Relaxed surfaces of SiV7O20 (P-1)

Miller indices refer to the conventional cell with roughly a = 7.9 Å, b = 6.4 Å, c = 15.1 Å, alpha = 90.3°, beta = 90.3°, gamma = 90.2°. A slab's termination, or an adsorbate's site, needn't be the most stable one. Unless it was free, the lattice is the bulk crystal's, which may come from another functional.

A (100) slab with CH3 added as an adsorbate (CH3O80Si4V28, net moment 1 μB), relaxed in r2SCAN+U with the first 28 atoms held:
116
Lattice="12.7767 0 0 0.1171 15.2117 0 0 0 23.5017" pbc="T T F"
O 4.943 11.117 5.894
O 11.33 11.113 5.897
O 4.852 3.427 5.978
O 11.24 3.424 5.98
V 4.909 12.094 7.119
V 11.297 12.093 7.119
O 0.13 12.948 7.122
O 3.262 12.866 7.1
O 6.519 12.95 7.123
O 9.651 12.866 7.1
V 4.857 4.406 7.198
V 11.246 4.405 7.199
O 0.094 5.222 7.173
O 3.233 5.226 7.178
O 6.482 5.223 7.174
O 9.621 5.224 7.178
O 5.099 1.001 7.615
O 11.488 1.004 7.617
O 4.857 8.628 7.61
O 11.244 8.63 7.614
V 1.662 5.615 7.923
V 8.052 5.614 7.924
V 1.712 13.259 7.889
V 8.101 13.26 7.889
O 1.659 7.37 8.167
O 8.05 7.369 8.169
O 1.819 14.991 8.224
O 8.208 14.992 8.224
O 4.846 3.434 8.641
O 11.261 3.399 8.636
O 4.904 11.107 8.553
O 11.289 11.108 8.556
V 11.439 1.635 9.041
V 5.075 1.672 9.018
V 4.851 9.353 8.993
V 11.243 9.355 8.997
O 1.69 12.546 9.301
O 8.094 12.596 9.335
O 1.66 4.975 9.372
O 8.058 4.98 9.376
O 3.047 9.471 9.431
O 9.436 9.474 9.441
Si 1.77 0.752 9.518
Si 8.106 0.771 9.511
O 3.172 1.593 9.531
O 6.84 1.771 9.46
V 1.672 8.472 9.529
V 8.059 8.477 9.528
O 0.265 9.419 9.483
O 6.653 9.424 9.491
O 9.535 1.588 9.559
O 0.426 1.652 9.566
O 11.072 0.021 10.085
O 4.818 0.089 10.091
O 4.816 7.641 10.062
O 11.206 7.638 10.073
O 1.705 7.532 10.904
O 8.092 7.541 10.908
O 1.86 15.125 10.925
O 8.09 15.115 10.871
V 4.838 6.698 11.428
V 11.239 6.711 11.449
O 3.466 5.694 11.503
O 6.256 5.762 11.485
O 12.646 5.754 11.504
O 4.784 10.177 11.54
O 11.267 10.189 11.51
O 6.176 13.491 11.486
O 12.557 13.537 11.458
O 3.448 13.608 11.458
Si 4.871 14.432 11.476
Si 11.192 14.406 11.505
O 11.3 2.641 11.632
O 9.856 5.725 11.555
O 4.921 2.632 11.686
O 9.857 13.501 11.69
V 8.036 13.621 11.863
V 1.669 5.835 11.973
V 8.046 5.869 11.981
V 1.531 13.566 11.967
O 7.996 11.819 12.231
O 1.706 11.79 12.333
O 1.651 4.071 12.412
O 8.014 4.098 12.412
O 4.787 0.193 12.783
O 11.142 0.219 12.774
O 4.82 7.803 12.795
O 11.251 7.84 12.8
V 4.824 9.561 13
V 11.24 9.6 12.981
V 4.88 1.923 13.098
V 11.264 1.954 13.057
O 1.679 6.544 13.364
O 8.028 6.574 13.374
O 1.502 14.208 13.388
O 7.927 14.276 13.409
V 8.018 10.809 13.644
O 6.419 9.955 13.689
O 9.646 10.005 13.674
O 0.055 2.25 13.847
O 9.706 2.354 13.846
V 1.674 3.094 13.846
V 8.052 3.128 13.843
O 3.282 9.96 13.789
O 12.789 10.013 13.751
V 1.662 10.797 13.758
O 6.471 2.222 13.88
O 3.324 2.323 13.873
H 9.224 0.112 14.446
C 8.488 14.678 14.645
O 8.005 11.742 14.913
O 1.664 11.76 14.994
O 1.643 4.074 15.069
O 8.026 4.1 15.075
H 7.593 0.008 15.185
H 8.781 13.787 15.198

A (100) slab with CH3 added as an adsorbate (CH3O80Si4V28, net moment 1 μB), relaxed in r2SCAN+U with the first 28 atoms held:
116
Lattice="12.7767 0 0 0.1171 15.2117 0 0 0 23.5017" pbc="T T F"
O 4.943 11.117 5.894
O 11.33 11.113 5.897
O 4.852 3.427 5.978
O 11.24 3.424 5.98
V 4.909 12.094 7.119
V 11.297 12.093 7.119
O 0.13 12.948 7.122
O 3.262 12.866 7.1
O 6.519 12.95 7.123
O 9.651 12.866 7.1
V 4.857 4.406 7.198
V 11.246 4.405 7.199
O 0.094 5.222 7.173
O 3.233 5.226 7.178
O 6.482 5.223 7.174
O 9.621 5.224 7.178
O 5.099 1.001 7.615
O 11.488 1.004 7.617
O 4.857 8.628 7.61
O 11.244 8.63 7.614
V 1.662 5.615 7.923
V 8.052 5.614 7.924
V 1.712 13.259 7.889
V 8.101 13.26 7.889
O 1.659 7.37 8.167
O 8.05 7.369 8.169
O 1.819 14.991 8.224
O 8.208 14.992 8.224
O 4.847 3.433 8.641
O 11.264 3.4 8.637
O 4.903 11.106 8.553
O 11.29 11.108 8.556
V 11.431 1.635 9.04
V 5.075 1.671 9.019
V 4.852 9.353 8.993
V 11.245 9.355 8.997
O 1.691 12.545 9.3
O 8.089 12.595 9.334
O 1.663 4.974 9.372
O 8.058 4.981 9.376
O 3.051 9.468 9.438
O 9.438 9.475 9.442
Si 1.768 0.756 9.515
Si 8.11 0.773 9.51
O 3.171 1.592 9.529
O 6.84 1.768 9.462
V 1.674 8.47 9.531
V 8.061 8.478 9.526
O 0.269 9.419 9.481
O 6.654 9.425 9.488
O 9.54 1.578 9.558
O 0.422 1.652 9.565
O 11.091 0.01 10.088
O 4.817 0.087 10.092
O 4.819 7.638 10.063
O 11.208 7.638 10.067
O 1.703 7.527 10.903
O 8.091 7.541 10.905
O 1.849 15.135 10.928
O 8.081 15.11 10.867
V 4.84 6.694 11.428
V 11.243 6.708 11.441
O 3.466 5.692 11.506
O 9.857 5.727 11.548
O 12.646 5.746 11.488
O 6.257 5.757 11.485
O 4.797 10.173 11.542
O 11.281 10.183 11.507
O 6.178 13.482 11.472
O 12.569 13.531 11.458
O 3.45 13.618 11.474
Si 4.875 14.43 11.477
Si 11.193 14.382 11.505
O 11.276 2.616 11.645
O 4.907 2.626 11.669
O 9.862 13.477 11.657
V 8.036 13.617 11.86
V 1.666 5.825 11.968
V 8.049 5.871 11.978
V 1.545 13.568 11.975
O 7.993 11.815 12.23
O 1.712 11.792 12.341
O 1.638 4.06 12.405
O 8.026 4.1 12.411
O 4.818 0.191 12.786
O 11.129 0.193 12.779
O 4.831 7.801 12.795
O 11.264 7.834 12.795
V 4.835 9.558 13.001
V 11.252 9.593 12.977
V 4.871 1.927 13.086
V 11.242 1.925 13.068
O 1.67 6.53 13.361
O 8.031 6.577 13.37
O 1.505 14.209 13.395
O 7.936 14.274 13.395
V 8.031 10.804 13.642
O 6.427 9.957 13.695
O 9.654 9.992 13.662
O 0.039 2.231 13.844
V 1.656 3.078 13.836
V 8.049 3.132 13.843
O 3.292 9.958 13.788
O 12.8 10.007 13.751
V 1.671 10.793 13.762
O 6.451 2.248 13.875
O 3.307 2.306 13.856
O 9.683 2.325 13.86
H 8.97 0.123 14.696
C 8.175 14.739 14.705
O 8.037 11.738 14.909
H 7.201 0.142 14.986
O 1.672 11.75 15.002
O 1.63 4.056 15.061
O 8.032 4.107 15.073
H 8.268 13.88 15.365

A (100) slab with CH3 added as an adsorbate (CH3O80Si4V28, net moment 1 μB), relaxed in r2SCAN+U with the first 28 atoms held:
116
Lattice="12.7767 0 0 0.1171 15.2117 0 0 0 23.5017" pbc="T T F"
O 4.943 11.117 5.894
O 11.33 11.113 5.897
O 4.852 3.427 5.978
O 11.24 3.424 5.98
V 4.909 12.094 7.119
V 11.297 12.093 7.119
O 0.13 12.948 7.122
O 3.262 12.866 7.1
O 6.519 12.95 7.123
O 9.651 12.866 7.1
V 4.857 4.406 7.198
V 11.246 4.405 7.199
O 0.094 5.222 7.173
O 3.233 5.226 7.178
O 6.482 5.223 7.174
O 9.621 5.224 7.178
O 5.099 1.001 7.615
O 11.488 1.004 7.617
O 4.857 8.628 7.61
O 11.244 8.63 7.614
V 1.662 5.615 7.923
V 8.052 5.614 7.924
V 1.712 13.259 7.889
V 8.101 13.26 7.889
O 1.659 7.37 8.167
O 8.05 7.369 8.169
O 1.819 14.991 8.224
O 8.208 14.992 8.224
O 4.884 3.413 8.627
O 11.247 3.447 8.636
O 4.901 11.099 8.556
O 11.288 11.101 8.559
V 5.043 1.618 9.042
V 11.449 1.662 9.023
V 4.858 9.363 8.992
V 11.237 9.364 8.995
O 1.7 12.539 9.296
O 8.086 12.537 9.297
O 0.447 1.788 9.438
O 8.05 4.985 9.379
O 1.674 5.051 9.44
Si 1.724 0.793 9.503
Si 8.172 0.772 9.508
O 3.152 1.609 9.494
O 9.567 1.596 9.504
V 8.06 8.455 9.54
O 0.25 9.388 9.513
O 3.063 9.431 9.467
O 6.659 9.405 9.486
O 9.436 9.453 9.455
O 6.825 1.667 9.56
V 1.669 8.456 9.553
O 4.86 7.573 10.03
O 11.168 7.578 10.032
O 4.784 0.005 10.058
O 11.255 0.052 10.076
O 1.624 0.006 10.898
O 1.695 7.465 10.882
O 8.079 7.505 10.917
O 8.249 15.122 10.912
O 12.657 5.596 11.287
O 3.44 5.579 11.366
V 11.273 6.639 11.379
V 4.807 6.656 11.394
O 6.241 13.447 11.374
O 9.859 13.54 11.372
Si 4.879 14.321 11.434
Si 11.261 14.376 11.442
O 4.842 10.14 11.453
O 11.251 10.131 11.498
O 3.538 13.459 11.544
O 12.598 13.501 11.451
O 4.911 2.54 11.626
O 9.866 5.715 11.573
O 6.233 5.758 11.552
O 11.247 2.571 11.662
V 1.653 5.511 11.667
V 7.989 13.475 11.892
V 1.719 13.699 11.9
V 8.049 5.852 12.008
O 1.635 3.827 12.137
O 8.136 11.679 12.251
O 1.623 11.834 12.296
O 8.023 4.09 12.432
O 4.888 0.113 12.73
O 11.427 7.737 12.737
O 4.693 7.776 12.738
O 11.076 0.138 12.756
V 4.831 9.557 12.928
V 4.892 1.824 13.037
V 11.286 9.512 12.957
V 11.201 1.849 13.067
O 1.617 6.209 13.197
O 7.957 14.081 13.327
O 1.678 14.311 13.336
O 8.05 6.559 13.401
O 6.425 9.878 13.643
V 1.653 2.911 13.685
O 9.703 9.821 13.697
O 3.309 10.011 13.699
O 12.81 9.965 13.726
V 8.08 10.67 13.656
V 1.658 10.863 13.679
O 0.059 2.113 13.797
O 3.265 2.157 13.764
O 6.431 2.218 13.847
O 9.674 2.298 13.869
V 8.033 3.079 13.851
C 1.713 7.048 14.318
H 2.641 7.615 14.251
H 0.851 7.716 14.321
O 1.649 4.005 14.815
O 8.076 11.621 14.901
O 1.655 11.805 14.935
O 8.001 4.034 15.094
H 1.71 6.418 15.206

A (100) slab with CH3 added as an adsorbate (CH3O80Si4V28, net moment 1 μB), relaxed in r2SCAN+U with the first 28 atoms held:
116
Lattice="12.7767 0 0 0.1171 15.2117 0 0 0 23.5017" pbc="T T F"
O 4.943 11.117 5.894
O 11.33 11.113 5.897
O 4.852 3.427 5.978
O 11.24 3.424 5.98
V 4.909 12.094 7.119
V 11.297 12.093 7.119
O 0.13 12.948 7.122
O 3.262 12.866 7.1
O 6.519 12.95 7.123
O 9.651 12.866 7.1
V 4.857 4.406 7.198
V 11.246 4.405 7.199
O 0.094 5.222 7.173
O 3.233 5.226 7.178
O 6.482 5.223 7.174
O 9.621 5.224 7.178
O 5.099 1.001 7.615
O 11.488 1.004 7.617
O 4.857 8.628 7.61
O 11.244 8.63 7.614
V 1.662 5.615 7.923
V 8.052 5.614 7.924
V 1.712 13.259 7.889
V 8.101 13.26 7.889
O 1.659 7.37 8.167
O 8.05 7.369 8.169
O 1.819 14.991 8.224
O 8.208 14.992 8.224
O 4.883 3.415 8.634
O 11.238 3.448 8.644
O 4.903 11.092 8.556
O 11.289 11.094 8.559
V 5.041 1.63 9.037
V 11.465 1.675 9.017
V 4.86 9.357 8.994
V 11.235 9.358 8.997
O 1.697 12.539 9.295
O 8.083 12.535 9.294
O 0.456 1.794 9.435
O 1.669 4.991 9.379
O 8.053 4.987 9.38
O 3.029 9.472 9.419
Si 1.727 0.79 9.507
Si 8.162 0.782 9.503
O 3.158 1.597 9.498
O 9.567 1.606 9.517
O 6.832 1.696 9.544
V 1.671 8.478 9.516
V 8.062 8.452 9.537
O 0.284 9.426 9.471
O 6.651 9.392 9.491
O 9.443 9.445 9.455
O 4.824 0.042 10.107
O 11.242 0.112 10.11
O 4.779 7.616 10.082
O 11.248 7.618 10.086
O 1.613 0.003 10.899
O 1.698 7.549 10.945
O 8.089 7.509 10.912
O 8.233 15.159 10.919
O 9.863 13.637 11.444
O 12.676 5.712 11.53
O 6.247 5.758 11.517
V 4.831 6.698 11.462
V 11.254 6.683 11.454
O 4.848 10.161 11.481
O 11.245 10.157 11.531
O 6.238 13.52 11.504
O 12.593 13.527 11.501
Si 4.866 14.378 11.489
Si 11.289 14.442 11.483
O 3.437 5.693 11.598
O 9.861 5.71 11.553
O 3.536 13.497 11.566
O 4.86 2.621 11.685
O 11.271 2.66 11.716
V 1.708 13.709 11.933
V 8.05 5.841 11.987
V 1.66 5.985 11.986
V 7.993 13.591 11.988
O 8.163 11.806 12.346
O 1.642 11.852 12.331
O 8.019 4.071 12.429
O 1.636 4.11 12.574
O 4.799 0.196 12.779
O 11.15 0.225 12.791
O 4.842 7.824 12.8
O 11.278 7.789 12.806
V 4.862 9.607 12.969
V 11.268 9.568 13.005
V 4.837 1.903 13.09
V 11.231 1.933 13.115
O 8.045 6.544 13.38
O 1.637 6.654 13.405
O 7.981 14.238 13.409
O 1.675 14.338 13.362
O 3.328 10.03 13.722
O 6.441 9.997 13.693
O 12.814 9.982 13.741
V 8.089 10.786 13.743
V 1.669 10.856 13.706
O 9.707 9.941 13.771
O 0.096 2.255 13.889
O 3.198 2.274 13.856
O 6.391 2.265 13.878
O 9.684 2.333 13.896
V 1.645 3.101 13.881
V 8.022 3.094 13.858
O 8.076 11.718 15.004
O 1.663 11.788 14.97
O 7.994 4.073 15.084
O 1.653 4.06 15.284
H 2.684 5.728 15.887
H 0.909 5.826 16.006
C 1.776 5.179 16.136
H 1.824 4.811 17.161

A (100) slab with CH3 added as an adsorbate (CH3O80Si4V28, net moment 1 μB), relaxed in r2SCAN+U with the first 28 atoms held:
116
Lattice="12.7767 0 0 0.1171 15.2117 0 0 0 23.5017" pbc="T T F"
O 4.943 11.117 5.894
O 11.33 11.113 5.897
O 4.852 3.427 5.978
O 11.24 3.424 5.98
V 4.909 12.094 7.119
V 11.297 12.093 7.119
O 0.13 12.948 7.122
O 3.262 12.866 7.1
O 6.519 12.95 7.123
O 9.651 12.866 7.1
V 4.857 4.406 7.198
V 11.246 4.405 7.199
O 0.094 5.222 7.173
O 3.233 5.226 7.178
O 6.482 5.223 7.174
O 9.621 5.224 7.178
O 5.099 1.001 7.615
O 11.488 1.004 7.617
O 4.857 8.628 7.61
O 11.244 8.63 7.614
V 1.662 5.615 7.923
V 8.052 5.614 7.924
V 1.712 13.259 7.889
V 8.101 13.26 7.889
O 1.659 7.37 8.167
O 8.05 7.369 8.169
O 1.819 14.991 8.224
O 8.208 14.992 8.224
O 4.896 3.407 8.634
O 11.218 3.436 8.642
O 4.899 11.103 8.556
O 11.286 11.105 8.559
V 5.053 1.635 9.036
V 11.476 1.676 9.019
V 4.85 9.355 8.992
V 11.239 9.356 8.995
O 8.085 12.547 9.303
O 1.696 12.552 9.305
O 0.468 1.814 9.403
O 1.672 4.987 9.379
O 8.051 4.978 9.376
Si 8.161 0.747 9.523
Si 1.735 0.815 9.478
O 3.173 1.6 9.502
O 9.57 1.581 9.549
V 1.666 8.465 9.536
V 8.057 8.467 9.537
O 0.257 9.417 9.504
O 6.647 9.415 9.496
O 3.05 9.461 9.459
O 9.439 9.464 9.462
O 6.829 1.656 9.568
O 4.757 0.008 10.083
O 11.243 0.089 10.098
O 11.193 7.646 10.09
O 4.807 7.653 10.098
O 1.606 0.048 10.896
O 1.687 7.52 10.905
O 8.077 7.529 10.912
O 8.266 15.102 10.919
V 11.233 6.701 11.45
O 6.21 13.489 11.445
O 9.884 13.574 11.437
O 12.624 5.727 11.47
O 6.234 5.77 11.521
V 4.834 6.73 11.473
O 12.618 13.493 11.504
Si 4.828 14.346 11.482
Si 11.303 14.417 11.475
O 4.884 2.579 11.645
O 3.458 5.739 11.586
O 9.843 5.73 11.57
O 4.844 10.233 11.588
O 11.237 10.199 11.62
O 3.493 13.455 11.563
O 11.301 2.612 11.674
V 7.958 13.542 11.94
V 1.692 13.797 11.892
V 1.637 5.821 11.984
V 8.033 5.845 12.005
O 8.143 11.749 12.333
O 1.627 4.062 12.412
O 8.009 4.087 12.429
O 1.631 11.852 12.541
O 4.785 0.149 12.763
O 11.166 0.177 12.784
O 11.281 7.815 12.829
O 4.847 7.872 12.831
V 4.849 9.618 13.043
V 4.854 1.879 13.063
V 11.245 1.908 13.089
V 11.263 9.557 13.063
O 1.673 14.421 13.331
O 1.583 6.53 13.374
O 8.019 6.559 13.395
O 7.93 14.174 13.364
O 6.428 2.214 13.846
O 3.289 2.275 13.839
O 9.675 2.306 13.85
V 1.655 3.064 13.84
V 8.03 3.075 13.847
O 9.716 9.943 13.833
O 0.101 9.966 13.803
O 3.234 10.015 13.792
O 6.412 10.016 13.778
V 1.652 10.839 13.813
V 8.083 10.781 13.76
O 0.042 2.22 13.884
O 8.087 11.759 14.985
O 1.655 4.032 15.076
O 8.002 4.03 15.092
O 1.639 11.753 15.25
H 2.633 13.484 15.735
H 0.858 13.593 15.704
C 1.705 12.965 15.975
H 1.672 12.714 17.034

A (100) slab with CH3 added as an adsorbate (CH3O80Si4V28, net moment 1 μB), relaxed in r2SCAN+U with the first 28 atoms held:
116
Lattice="12.7767 0 0 0.1171 15.2117 0 0 0 23.5017" pbc="T T F"
O 4.943 11.117 5.894
O 11.33 11.113 5.897
O 4.852 3.427 5.978
O 11.24 3.424 5.98
V 4.909 12.094 7.119
V 11.297 12.093 7.119
O 0.13 12.948 7.122
O 3.262 12.866 7.1
O 6.519 12.95 7.123
O 9.651 12.866 7.1
V 4.857 4.406 7.198
V 11.246 4.405 7.199
O 0.094 5.222 7.173
O 3.233 5.226 7.178
O 6.482 5.223 7.174
O 9.621 5.224 7.178
O 5.099 1.001 7.615
O 11.488 1.004 7.617
O 4.857 8.628 7.61
O 11.244 8.63 7.614
V 1.662 5.615 7.923
V 8.052 5.614 7.924
V 1.712 13.259 7.889
V 8.101 13.26 7.889
O 1.659 7.37 8.167
O 8.05 7.369 8.169
O 1.819 14.991 8.224
O 8.208 14.992 8.224
O 4.896 3.406 8.634
O 11.22 3.438 8.642
O 4.902 11.102 8.556
O 11.29 11.104 8.558
V 5.049 1.634 9.037
V 11.468 1.675 9.019
V 4.853 9.354 8.993
V 11.242 9.356 8.996
O 8.082 12.548 9.303
O 1.696 12.555 9.307
O 0.46 1.811 9.411
O 1.668 4.986 9.378
O 8.052 4.979 9.376
Si 1.731 0.818 9.476
Si 8.161 0.75 9.522
O 3.167 1.606 9.496
O 9.567 1.584 9.539
V 1.67 8.463 9.537
V 8.061 8.466 9.537
O 0.26 9.413 9.506
O 6.65 9.412 9.498
O 3.052 9.459 9.455
O 9.443 9.464 9.46
O 6.822 1.652 9.573
O 4.733 0.008 10.079
O 11.236 0.087 10.095
O 4.815 7.641 10.087
O 11.204 7.642 10.089
O 1.601 0.052 10.895
O 1.699 7.515 10.905
O 8.089 7.526 10.911
O 8.261 15.107 10.921
O 6.193 13.493 11.43
O 9.865 13.577 11.437
O 12.638 5.739 11.488
O 6.247 5.771 11.524
V 4.838 6.715 11.46
V 11.239 6.7 11.451
O 12.602 13.501 11.5
Si 4.81 14.346 11.479
Si 11.283 14.418 11.474
O 4.866 2.57 11.645
O 3.471 5.709 11.552
O 9.857 5.715 11.555
O 4.839 10.206 11.568
O 11.243 10.2 11.614
O 3.474 13.455 11.575
O 11.279 2.616 11.678
V 7.941 13.54 11.934
V 1.673 13.805 11.895
V 1.658 5.812 11.98
V 8.05 5.838 12
O 8.12 11.746 12.322
O 1.632 4.054 12.411
O 8.013 4.08 12.426
O 1.618 11.858 12.553
O 4.772 0.142 12.765
O 11.145 0.18 12.782
O 11.27 7.817 12.827
O 4.83 7.851 12.823
V 4.839 9.598 13.026
V 4.842 1.871 13.064
V 11.231 1.91 13.091
V 11.258 9.561 13.058
O 1.648 14.431 13.333
O 1.64 6.522 13.371
O 8.05 6.551 13.39
O 7.907 14.167 13.361
V 8.068 10.776 13.747
O 6.419 2.211 13.839
O 3.279 2.26 13.847
V 1.647 3.057 13.84
V 8.02 3.073 13.847
O 9.705 9.946 13.815
O 0.094 9.964 13.803
O 3.227 10.004 13.771
O 6.401 9.999 13.763
V 1.649 10.834 13.814
O 0.03 2.221 13.878
O 9.666 2.305 13.863
O 8.064 11.752 14.972
O 1.647 4.028 15.073
O 7.984 4.033 15.088
O 1.656 11.737 15.262
H 0.79 13.54 15.727
H 2.568 13.521 15.725
C 1.673 12.954 15.981
H 1.671 12.704 17.042

A (100) slab with CH3 added as an adsorbate (CH3O80Si4V28, net moment 1 μB), relaxed in r2SCAN+U with the first 28 atoms held:
116
Lattice="12.7767 0 0 0.1171 15.2117 0 0 0 23.5017" pbc="T T F"
O 4.943 11.117 5.894
O 11.33 11.113 5.897
O 4.852 3.427 5.978
O 11.24 3.424 5.98
V 4.909 12.094 7.119
V 11.297 12.093 7.119
O 0.13 12.948 7.122
O 3.262 12.866 7.1
O 6.519 12.95 7.123
O 9.651 12.866 7.1
V 4.857 4.406 7.198
V 11.246 4.405 7.199
O 0.094 5.222 7.173
O 3.233 5.226 7.178
O 6.482 5.223 7.174
O 9.621 5.224 7.178
O 5.099 1.001 7.615
O 11.488 1.004 7.617
O 4.857 8.628 7.61
O 11.244 8.63 7.614
V 1.662 5.615 7.923
V 8.052 5.614 7.924
V 1.712 13.259 7.889
V 8.101 13.26 7.889
O 1.659 7.37 8.167
O 8.05 7.369 8.169
O 1.819 14.991 8.224
O 8.208 14.992 8.224
O 4.879 3.412 8.634
O 11.25 3.448 8.642
O 4.902 11.093 8.557
O 11.287 11.095 8.559
V 5.046 1.63 9.037
V 11.453 1.671 9.019
V 4.859 9.356 8.994
V 11.237 9.358 8.997
O 1.702 12.54 9.296
O 8.086 12.537 9.295
O 0.448 1.783 9.448
O 1.668 4.991 9.38
O 8.051 4.985 9.379
O 3.035 9.463 9.429
Si 1.719 0.782 9.512
Si 8.173 0.788 9.496
O 3.147 1.61 9.511
O 9.568 1.61 9.498
O 6.827 1.685 9.549
V 1.67 8.473 9.52
V 8.061 8.454 9.537
O 0.282 9.422 9.474
O 6.652 9.396 9.492
O 9.441 9.446 9.454
O 4.77 0.057 10.102
O 11.256 0.084 10.106
O 4.791 7.615 10.082
O 11.24 7.618 10.083
O 1.693 7.54 10.939
O 8.09 7.509 10.913
O 1.742 15.201 10.902
O 8.245 15.175 10.921
O 9.858 5.702 11.548
O 12.668 5.716 11.529
O 6.249 5.754 11.522
V 4.835 6.701 11.463
V 11.248 6.684 11.452
O 4.847 10.169 11.491
O 11.236 10.157 11.532
O 12.597 13.518 11.486
O 6.243 13.551 11.464
O 9.861 13.624 11.46
Si 4.856 14.385 11.482
Si 11.282 14.423 11.479
O 3.439 5.697 11.588
O 3.547 13.478 11.593
O 4.867 2.628 11.694
O 11.263 2.634 11.697
V 1.724 13.699 11.936
V 8.051 5.846 11.985
V 1.66 5.96 11.981
V 7.99 13.591 11.979
O 1.621 11.845 12.332
O 8.129 11.807 12.342
O 8.021 4.066 12.43
O 1.63 4.096 12.54
O 4.799 0.203 12.772
O 11.163 0.21 12.788
O 4.841 7.826 12.798
O 11.263 7.787 12.806
V 4.851 9.608 12.975
V 11.253 9.566 13.005
V 4.848 1.905 13.095
V 11.228 1.917 13.1
O 8.052 6.545 13.381
O 1.639 6.625 13.399
O 7.965 14.237 13.399
O 1.675 14.331 13.364
O 3.31 10.024 13.72
O 6.426 9.999 13.709
O 12.797 9.978 13.745
V 8.072 10.791 13.744
V 1.652 10.852 13.709
O 9.691 9.946 13.765
O 0.101 2.265 13.878
O 3.21 2.281 13.873
O 6.402 2.256 13.882
O 9.696 2.323 13.888
V 1.652 3.085 13.857
V 8.029 3.091 13.853
O 8.067 11.729 15
O 1.649 11.786 14.971
O 8.015 4.067 15.081
O 1.623 4.052 15.277
H 12.422 4.455 15.731
H 0.757 5.856 15.721
C 0.648 4.805 15.985
H 0.83 4.662 17.051

A (100) slab with CH3 added as an adsorbate (CH3O80Si4V28, net moment 1 μB), relaxed in r2SCAN+U with the first 28 atoms held:
116
Lattice="12.7767 0 0 0.1171 15.2117 0 0 0 23.5017" pbc="T T F"
O 4.943 11.117 5.894
O 11.33 11.113 5.897
O 4.852 3.427 5.978
O 11.24 3.424 5.98
V 4.909 12.094 7.119
V 11.297 12.093 7.119
O 0.13 12.948 7.122
O 3.262 12.866 7.1
O 6.519 12.95 7.123
O 9.651 12.866 7.1
V 4.857 4.406 7.198
V 11.246 4.405 7.199
O 0.094 5.222 7.173
O 3.233 5.226 7.178
O 6.482 5.223 7.174
O 9.621 5.224 7.178
O 5.099 1.001 7.615
O 11.488 1.004 7.617
O 4.857 8.628 7.61
O 11.244 8.63 7.614
V 1.662 5.615 7.923
V 8.052 5.614 7.924
V 1.712 13.259 7.889
V 8.101 13.26 7.889
O 1.659 7.37 8.167
O 8.05 7.369 8.169
O 1.819 14.991 8.224
O 8.208 14.992 8.224
O 4.895 3.406 8.634
O 11.22 3.438 8.642
O 4.903 11.102 8.556
O 11.291 11.104 8.558
V 5.048 1.634 9.037
V 11.47 1.676 9.018
V 4.853 9.354 8.992
V 11.242 9.356 8.995
O 8.082 12.547 9.302
O 1.696 12.555 9.306
O 0.46 1.809 9.412
O 1.668 4.987 9.378
O 8.052 4.978 9.376
Si 1.732 0.814 9.479
Si 8.16 0.752 9.521
O 3.168 1.602 9.499
O 9.567 1.583 9.54
V 1.67 8.464 9.536
V 8.062 8.466 9.536
O 0.26 9.413 9.506
O 6.651 9.412 9.496
O 3.052 9.461 9.455
O 9.442 9.466 9.458
O 6.822 1.654 9.572
O 4.737 0.012 10.086
O 11.23 0.091 10.097
O 4.814 7.647 10.091
O 11.202 7.647 10.094
O 1.597 0.046 10.895
O 1.7 7.518 10.904
O 8.091 7.528 10.911
O 8.257 15.111 10.921
O 6.192 13.499 11.44
O 9.86 13.585 11.442
O 12.638 5.746 11.493
O 6.248 5.779 11.529
V 4.838 6.721 11.465
V 11.239 6.706 11.456
O 12.595 13.501 11.499
Si 4.809 14.351 11.487
Si 11.28 14.423 11.478
O 3.471 5.716 11.558
O 9.857 5.722 11.563
O 4.844 10.214 11.574
O 11.244 10.209 11.619
O 3.472 13.462 11.578
O 4.86 2.579 11.653
O 11.275 2.624 11.683
V 7.941 13.549 11.943
V 1.666 13.799 11.896
V 1.658 5.82 11.986
V 8.049 5.846 12.007
O 8.119 11.755 12.331
O 1.632 4.063 12.418
O 8.01 4.09 12.435
O 1.618 11.852 12.529
O 4.768 0.149 12.771
O 11.146 0.187 12.784
O 11.271 7.825 12.831
O 4.83 7.858 12.827
V 4.843 9.605 13.031
V 4.838 1.879 13.071
V 11.227 1.916 13.096
V 11.26 9.568 13.063
O 1.633 14.424 13.334
O 1.639 6.532 13.376
O 8.048 6.563 13.396
O 7.909 14.178 13.369
O 6.415 2.218 13.846
V 1.644 3.066 13.848
O 0.097 9.97 13.807
O 3.229 10.014 13.772
O 6.403 10.003 13.77
O 9.707 9.955 13.82
V 1.65 10.842 13.804
V 8.069 10.783 13.755
O 0.028 2.231 13.882
O 3.275 2.268 13.856
O 9.662 2.309 13.867
V 8.017 3.079 13.855
O 8.065 11.758 14.981
O 1.643 4.037 15.081
O 7.983 4.036 15.098
O 1.658 11.764 15.239
H 2.689 13.498 15.629
H 0.922 13.594 15.797
C 1.798 12.969 15.963
H 1.884 12.708 17.018
